Relaxed structures: R3c LiNbO3(11-20) on P3121 Te(10-10)

2 cells of LiNbO3(11-20) on 3 of Te(10-10), with [2-201] along [1-21-3]; the film is strained by +0.8% and −3.0% in the plane and +1.1% along its normal. The learned potential PET-MAD placed the film on the substrate, for up to three pairs of terminations. DFT then relaxed up to 6 Å on each side of the interface, with the rest of the substrate held and the rest of the film rigid, and the same atoms of each slab alone.

The strained slab of R3c LiNbO3(11-20) alone (32 Li, 32 Nb and 96 O atoms), relaxed in r2SCAN+rVV10:
160
Lattice="4.4666 5.9503 0 -8.9331 5.9503 0 0 0 34.56" pbc="T T F"
O 3.783 5.358 6.876
O -0.68 8.331 6.872
O 1.837 2.731 7.291
O -2.629 5.706 7.291
O -2.281 2.822 7.513
O -6.749 5.797 7.513
Nb 0.531 7.774 7.986
Nb -3.937 10.749 7.987
O 0.038 5.819 8.107
O -4.429 8.794 8.107
Li 1.431 4.387 8.212
Nb -1.604 4.589 8.17
Li -3.037 7.361 8.212
Nb -6.071 7.564 8.17
Li -0.869 1.614 8.339
Li -5.336 4.59 8.339
O -0.116 3.246 9.132
O -4.583 6.222 9.132
O 4.414 5.928 9.356
O -0.054 8.903 9.354
O 2.022 7.208 9.718
O -2.445 10.183 9.718
O -2.308 4.743 9.881
O -6.774 7.719 9.881
O 2.16 4.409 10.104
O -2.307 7.384 10.104
Li -3.053 2.955 10.767
Nb 0.688 3.048 10.796
Li -7.519 5.931 10.768
Nb -3.779 6.023 10.796
Nb 2.906 6.012 10.8
Nb -1.56 8.987 10.8
Li -0.897 6.031 10.963
Li -5.363 9.006 10.963
O -0.171 1.52 11.465
O -4.637 4.495 11.464
O -0.144 7.671 11.743
O -4.61 10.646 11.743
O -0.135 4.406 11.805
O -4.602 7.381 11.805
O 2.088 2.884 12.387
O -2.379 5.859 12.387
O 2.092 6.196 12.485
O -2.375 9.171 12.485
O -2.369 2.968 12.733
O -6.836 5.943 12.733
Li -0.815 1.546 13.395
Li -5.281 4.521 13.395
Nb -1.53 4.52 13.402
Li 1.421 4.518 13.401
Nb -5.996 7.496 13.402
Li -3.046 7.493 13.401
Nb 0.703 7.497 13.397
Nb -3.763 10.472 13.397
O -0.141 5.947 14.063
O -4.607 8.922 14.063
O -0.142 3.218 14.31
O -4.608 6.193 14.31
O 4.322 5.863 14.401
O -0.144 8.838 14.401
O 2.088 7.349 14.979
O -2.378 10.324 14.979
O -2.375 4.704 15.07
O -6.842 7.679 15.07
O 2.098 4.455 15.317
O -2.369 7.431 15.317
Li -3.046 3.03 15.984
Nb 0.703 3.034 15.981
Li -7.513 6.005 15.984
Nb -3.763 6.01 15.981
Li -0.815 6.009 15.979
Nb 2.937 6.008 15.986
Li -5.281 8.984 15.979
Nb -1.53 8.983 15.986
O -0.141 1.484 16.647
O -4.607 4.459 16.647
O -0.142 7.681 16.894
O -4.608 10.656 16.894
O -0.145 4.376 16.985
O -4.611 7.351 16.985
O 2.088 2.886 17.563
O -2.378 5.861 17.563
O 2.091 6.191 17.653
O -2.375 9.166 17.653
O -2.369 2.968 17.9
O -6.836 5.943 17.9
Li -0.815 1.546 18.562
Li -5.281 4.521 18.562
Nb -1.53 4.52 18.569
Li 1.421 4.518 18.568
Nb -5.996 7.496 18.569
Li -3.046 7.493 18.568
Nb 0.703 7.497 18.564
Nb -3.763 10.472 18.564
O -0.141 5.947 19.231
O -4.607 8.922 19.231
O -0.142 3.218 19.478
O -4.608 6.193 19.478
O 4.322 5.863 19.568
O -0.144 8.838 19.568
O 2.088 7.349 20.146
O -2.378 10.324 20.146
O -2.375 4.704 20.237
O -6.842 7.679 20.237
O 2.098 4.455 20.484
O -2.369 7.431 20.484
Nb 0.703 3.034 21.148
Nb -3.763 6.01 21.148
Li -0.815 6.009 21.146
Li -5.281 8.984 21.146
Li -3.046 3.03 21.152
Li -7.513 6.005 21.152
Nb 2.937 6.008 21.153
Nb -1.53 8.983 21.153
O -0.141 1.484 21.814
O -4.607 4.459 21.814
O -0.138 7.682 22.062
O -4.605 10.657 22.062
O -0.136 4.38 22.16
O -4.602 7.355 22.16
O 2.106 2.923 22.734
O -2.361 5.898 22.734
O 2.101 6.187 22.815
O -2.365 9.162 22.815
O -2.396 3.001 23.083
O -6.862 5.976 23.083
Li 1.322 4.547 23.576
Li -3.145 7.522 23.576
Nb -1.544 4.539 23.739
Nb -6.011 7.515 23.739
Nb 0.674 7.505 23.741
Nb -3.793 10.48 23.741
Li -0.838 1.463 23.778
Li -5.305 4.438 23.778
O -0.076 5.904 24.437
O -4.543 8.88 24.437
O -0.071 3.259 24.658
O -4.537 6.234 24.658
O 4.277 5.74 24.823
O -0.19 8.715 24.823
O 2.168 7.413 25.214
O -2.299 10.388 25.214
O -2.341 4.74 25.404
O -6.807 7.715 25.404
Li -3.105 3.121 26.161
Li -7.571 6.096 26.161
Li -0.824 5.87 26.298
Li -5.291 8.845 26.298
Nb 0.626 3.102 26.37
O 2.28 4.33 26.429
Nb -3.841 6.077 26.37
O -2.187 7.305 26.429
Nb 2.772 6.28 26.569
Nb -1.695 9.256 26.569
O -0.033 1.339 27.035
O -4.499 4.315 27.035
O -0.388 4.232 27.248
O -4.855 7.208 27.248
O 1.606 6.827 27.731
O -2.86 9.802 27.731

The interface (32 Li, 32 Nb, 96 O and 54 Te atoms), relaxed in r2SCAN+rVV10:
214
Lattice="4.4666 5.9503 0 -8.9331 5.9503 0 0 0 57.6" pbc="T T F"
Te -6.184 5.838 7.07
Te -1.718 5.838 7.07
Te 2.749 5.838 7.07
Te 1.069 1.902 7.983
Te -3.398 7.852 7.983
Te 1.069 7.852 7.983
Te -1.65 3.876 9.095
Te 2.817 3.876 9.095
Te -1.65 9.826 9.095
Te -8.361 5.936 10.991
Te -3.894 5.936 10.991
Te 0.573 5.936 10.991
Te -1.185 1.983 12.004
Te -5.651 7.934 12.004
Te -1.185 7.934 12.004
Te -3.874 3.967 13.03
Te 0.592 3.967 13.03
Te -3.874 9.917 13.03
Te -6.107 5.95 14.846
Te -1.641 5.95 14.846
Te 2.826 5.95 14.846
Te 1.048 1.983 15.872
Te -3.418 7.934 15.872
Te 1.048 7.934 15.872
Te -1.641 3.967 16.898
Te 2.826 3.967 16.898
Te -1.641 9.917 16.898
Te -8.341 5.95 18.714
Te -3.874 5.95 18.714
Te 0.592 5.95 18.714
Te -1.185 1.983 19.74
Te -5.651 7.934 19.74
Te -1.185 7.934 19.74
Te -3.874 3.967 20.766
Te 0.592 3.967 20.766
Te -3.874 9.917 20.766
Te -6.107 5.95 22.582
Te -1.641 5.95 22.582
Te 2.826 5.95 22.582
Te 1.048 1.983 23.608
Te -3.418 7.934 23.608
Te 1.048 7.934 23.608
Te -1.637 3.98 24.613
Te 2.829 3.989 24.626
Te -1.625 9.938 24.608
Te 0.52 5.991 26.411
Te -3.906 6.095 26.407
Te -8.382 5.994 26.488
Te -1.298 1.992 27.419
Te -1.264 7.95 27.49
Te -5.734 8.011 27.488
Te -3.904 4.039 28.296
Te 0.447 3.973 28.349
Te -3.983 9.991 28.505
O -6.694 5.955 30.559
O -2.12 2.94 30.654
O 1.812 5.4 30.661
O -2.691 8.316 30.694
O -1.929 5.687 30.78
O -6.468 8.695 30.779
Li -6.342 4.258 31.339
Li 0.038 4.684 31.312
Li 2.503 7.175 31.346
Li -4.426 7.616 31.326
Nb -3.033 4.231 31.439
Nb 3.102 4.473 31.524
Nb -7.53 7.224 31.471
O 4.223 6.09 31.6
Nb -1.387 7.426 31.579
O -0.213 8.987 31.584
O -4.425 5.774 32.348
O 0.07 2.833 32.379
O -0.041 6.154 32.575
O -4.516 9.131 32.565
O -2.346 4.159 33.175
O 2.25 4.565 33.2
O -6.803 7.112 33.17
O -2.237 7.509 33.24
O -2.241 1.514 33.393
O -6.702 4.476 33.375
Nb -0.834 2.942 33.994
Nb -5.292 5.9 33.99
Li -1.649 5.84 34.144
Nb 1.225 6.023 34.074
Li -6.125 8.834 34.118
Nb -3.255 9.006 34.072
Li -3.737 2.991 34.239
Li -8.214 5.978 34.249
O -0.098 4.515 34.735
O -4.571 7.481 34.721
O -0.02 7.292 35.027
O -4.492 10.269 35.019
O -0.061 1.609 35.067
O -4.528 4.574 35.066
O -2.296 3.154 35.666
O -6.764 6.127 35.659
O 2.136 5.738 35.755
O -2.338 8.715 35.75
O 2.132 3.049 36.007
O -2.335 6.024 36.007
Li -1.658 1.499 36.674
Li -6.124 4.474 36.674
Nb -3.174 4.471 36.675
Li 0.577 4.471 36.669
Nb -7.641 7.447 36.675
Li -3.889 7.446 36.669
Nb -0.94 7.445 36.67
Nb -5.407 10.42 36.67
O -0.097 0.07 37.337
O -4.563 3.045 37.337
O -0.096 2.799 37.584
O -4.562 5.774 37.584
O -0.093 6.104 37.675
O -4.559 9.079 37.675
O -2.329 4.288 38.343
O 2.141 4.618 38.252
O -6.795 7.263 38.343
O -2.325 7.594 38.252
O -2.335 1.561 38.59
O -6.801 4.537 38.59
Li -3.889 2.983 39.252
Nb -0.94 2.982 39.254
Li -8.356 5.958 39.252
Nb -5.407 5.957 39.254
Li -1.658 5.962 39.258
Nb 1.292 5.959 39.259
Li -6.124 8.937 39.258
Nb -3.174 8.934 39.259
O -0.097 4.533 39.921
O -4.563 7.508 39.921
O -0.096 7.262 40.167
O -4.562 10.237 40.167
O -0.093 1.641 40.258
O -4.559 4.616 40.258
O -2.325 3.131 40.836
O -6.792 6.106 40.836
O 2.138 5.776 40.927
O -2.329 8.751 40.927
O 2.132 3.049 41.174
O -2.335 6.024 41.174
Li -1.658 1.499 41.841
Li -6.124 4.474 41.841
Nb -3.174 4.471 41.843
Li 0.577 4.471 41.836
Nb -7.641 7.447 41.843
Li -3.889 7.446 41.836
Nb -0.94 7.445 41.838
Nb -5.407 10.42 41.838
O -0.097 0.07 42.504
O -4.563 3.045 42.504
O -0.096 2.799 42.751
O -4.562 5.774 42.751
O -0.093 6.104 42.842
O -4.559 9.079 42.842
O 2.141 4.618 43.419
O -2.325 7.594 43.419
O -2.329 4.288 43.511
O -6.795 7.263 43.511
O -2.335 1.561 43.757
O -6.801 4.537 43.757
Li -3.889 2.983 44.419
Nb -0.94 2.982 44.421
Li -8.356 5.958 44.419
Nb -5.407 5.957 44.421
Li -1.658 5.962 44.425
Nb 1.292 5.959 44.426
Li -6.124 8.937 44.425
Nb -3.174 8.934 44.426
O -0.097 4.533 45.088
O -4.563 7.508 45.088
O -0.099 7.224 45.346
O -4.566 10.199 45.346
O -0.072 1.659 45.432
O -4.538 4.634 45.432
O -2.296 3.089 46.029
O -6.763 6.064 46.029
O 2.205 5.807 46.079
O -2.261 8.782 46.079
O 2.121 3.017 46.366
O -2.346 5.992 46.366
Li -1.5 1.509 46.834
Li -5.967 4.484 46.834
Li 0.586 4.34 46.943
Li -3.881 7.315 46.943
Nb -1.025 7.521 47.02
Nb -5.491 10.497 47.02
Nb -3.057 4.412 47.107
Nb -7.524 7.387 47.107
O 0 0.007 47.716
O -4.467 2.982 47.716
O -0.121 2.635 47.917
O -4.588 5.611 47.917
O -0.012 6.007 47.852
O -4.479 8.983 47.852
O 2.199 4.657 48.526
O -2.268 7.632 48.526
O -2.185 4.305 48.744
O -6.652 7.281 48.744
Nb 0.831 5.944 49.512
O 1.994 7.526 49.533
Nb -3.636 8.919 49.512
O -2.473 10.501 49.533
Nb -0.813 2.743 49.631
Nb -5.279 5.718 49.631
Li 2.275 3.185 49.793
Li -2.191 6.161 49.793
Li 0.264 8.673 49.787
Li -4.202 11.648 49.787
O 0.278 4.205 50.316
O -4.189 7.18 50.316
O -0.443 6.836 50.418
O -4.909 9.811 50.418
O 0.047 1.478 50.509
O -4.42 4.453 50.509

The strained slab of R3c LiNbO3(11-20) alone (32 Li, 32 Nb and 96 O atoms), relaxed in r2SCAN+rVV10:
160
Lattice="4.4666 5.9503 0 -8.9331 5.9503 0 0 0 33.6" pbc="T T F"
O -2.148 2.975 6.836
O -6.613 5.952 6.836
O 1.788 5.356 6.931
O -2.679 8.329 6.93
O -1.941 5.701 7.026
O -6.408 8.677 7.026
Li 0.035 4.688 7.528
Li 2.515 7.19 7.541
Li -4.431 7.661 7.529
Li -1.952 10.165 7.539
Nb -3.027 4.234 7.701
Nb -7.494 7.209 7.701
Nb 3.076 4.465 7.819
O 4.246 6.049 7.772
Nb -1.39 7.441 7.818
O -0.222 9.025 7.77
O 0.078 2.818 8.609
O -4.388 5.793 8.609
O -0.034 6.16 8.822
O -4.501 9.134 8.822
O -2.333 4.134 9.417
O -6.799 7.11 9.417
O 2.249 4.55 9.488
O -2.217 7.526 9.488
O -2.22 1.505 9.625
O -6.687 4.48 9.625
Nb -0.81 2.932 10.234
Nb -5.276 5.908 10.234
Nb 1.224 6.039 10.325
Nb -3.242 9.014 10.325
Li -1.642 5.843 10.39
Li -6.107 8.819 10.39
Li -3.718 3.003 10.511
Li -8.185 5.978 10.511
O -0.095 4.514 10.974
O -4.561 7.489 10.975
O -0.047 1.606 11.315
O -4.514 4.581 11.315
O -0.01 7.303 11.273
O -4.476 10.278 11.273
O -2.284 3.16 11.913
O -6.751 6.135 11.913
O 2.142 5.744 12.004
O -2.325 8.719 12.004
O 2.143 3.056 12.258
O -2.323 6.031 12.258
Li -1.646 1.506 12.925
Li -6.113 4.481 12.925
Nb -3.163 4.479 12.927
Li 0.589 4.478 12.92
Nb -7.629 7.454 12.927
Li -3.878 7.453 12.92
Nb -0.929 7.452 12.922
Nb -5.395 10.427 12.922
O -0.085 0.077 13.588
O -4.552 3.052 13.588
O -0.084 2.806 13.835
O -4.551 5.781 13.835
O -0.081 6.111 13.926
O -4.548 9.086 13.926
O 2.153 4.625 14.504
O -2.314 7.601 14.504
O -2.317 4.295 14.595
O -6.784 7.271 14.595
O -2.323 1.569 14.841
O -6.79 4.544 14.841
Li -3.878 2.99 15.504
Nb -0.929 2.989 15.505
Li -8.344 5.965 15.504
Nb -5.395 5.965 15.505
Li -1.646 5.969 15.509
Nb 1.304 5.966 15.51
Li -6.113 8.944 15.509
Nb -3.163 8.941 15.51
O -0.085 4.54 16.172
O -4.552 7.515 16.172
O -0.084 7.269 16.419
O -4.551 10.244 16.419
O -0.081 1.648 16.509
O -4.548 4.623 16.509
O -2.314 3.138 17.087
O -6.78 6.113 17.087
O 2.15 5.783 17.178
O -2.317 8.758 17.178
O 2.143 3.056 17.425
O -2.323 6.031 17.425
Li -1.646 1.506 18.093
Li -6.113 4.481 18.093
Nb -3.163 4.479 18.094
Li 0.589 4.478 18.087
Nb -7.629 7.454 18.094
Li -3.878 7.453 18.087
Nb -0.929 7.452 18.089
Nb -5.395 10.427 18.089
O -0.085 0.077 18.755
O -4.552 3.052 18.755
O -0.084 2.806 19.002
O -4.551 5.781 19.002
O -0.081 6.111 19.093
O -4.548 9.086 19.093
O 2.153 4.625 19.671
O -2.314 7.601 19.671
O -2.317 4.295 19.762
O -6.784 7.271 19.762
O -2.323 1.569 20.009
O -6.79 4.544 20.009
Li -3.878 2.99 20.671
Nb -0.929 2.989 20.672
Li -8.344 5.965 20.671
Nb -5.395 5.965 20.672
Li -1.646 5.969 20.676
Nb 1.304 5.966 20.677
Li -6.113 8.944 20.676
Nb -3.163 8.941 20.677
O -0.085 4.54 21.339
O -4.552 7.515 21.339
O -0.087 7.231 21.598
O -4.554 10.206 21.598
O -0.06 1.666 21.683
O -4.527 4.641 21.683
O -2.285 3.096 22.28
O 2.217 5.814 22.331
O -6.751 6.071 22.28
O -2.249 8.789 22.331
O 2.132 3.024 22.617
O -2.334 5.999 22.617
Li -1.489 1.516 23.085
Li -5.955 4.491 23.085
Li 0.598 4.347 23.194
Li -3.869 7.322 23.194
Nb -1.013 7.529 23.271
Nb -5.479 10.504 23.271
Nb -3.045 4.419 23.358
Nb -7.512 7.394 23.358
O 0.011 0.014 23.968
O -4.455 2.989 23.968
O 0 6.014 24.103
O -4.467 8.99 24.103
O -0.11 2.642 24.169
O -4.576 5.618 24.169
O 2.211 4.664 24.777
O -2.256 7.639 24.777
O -2.174 4.312 24.995
O -6.64 7.288 24.995
Nb 0.843 5.951 25.763
O 2.005 7.533 25.784
Nb -3.624 8.926 25.763
O -2.461 10.508 25.784
Nb -0.801 2.751 25.882
Nb -5.268 5.726 25.882
Li 2.287 3.193 26.044
Li -2.179 6.168 26.044
Li 0.276 8.68 26.038
Li -4.191 11.655 26.038
O 0.289 4.212 26.567
O -4.177 7.187 26.567
O -0.431 6.843 26.67
O -4.898 9.818 26.67
O 0.059 1.485 26.76
O -4.408 4.46 26.76
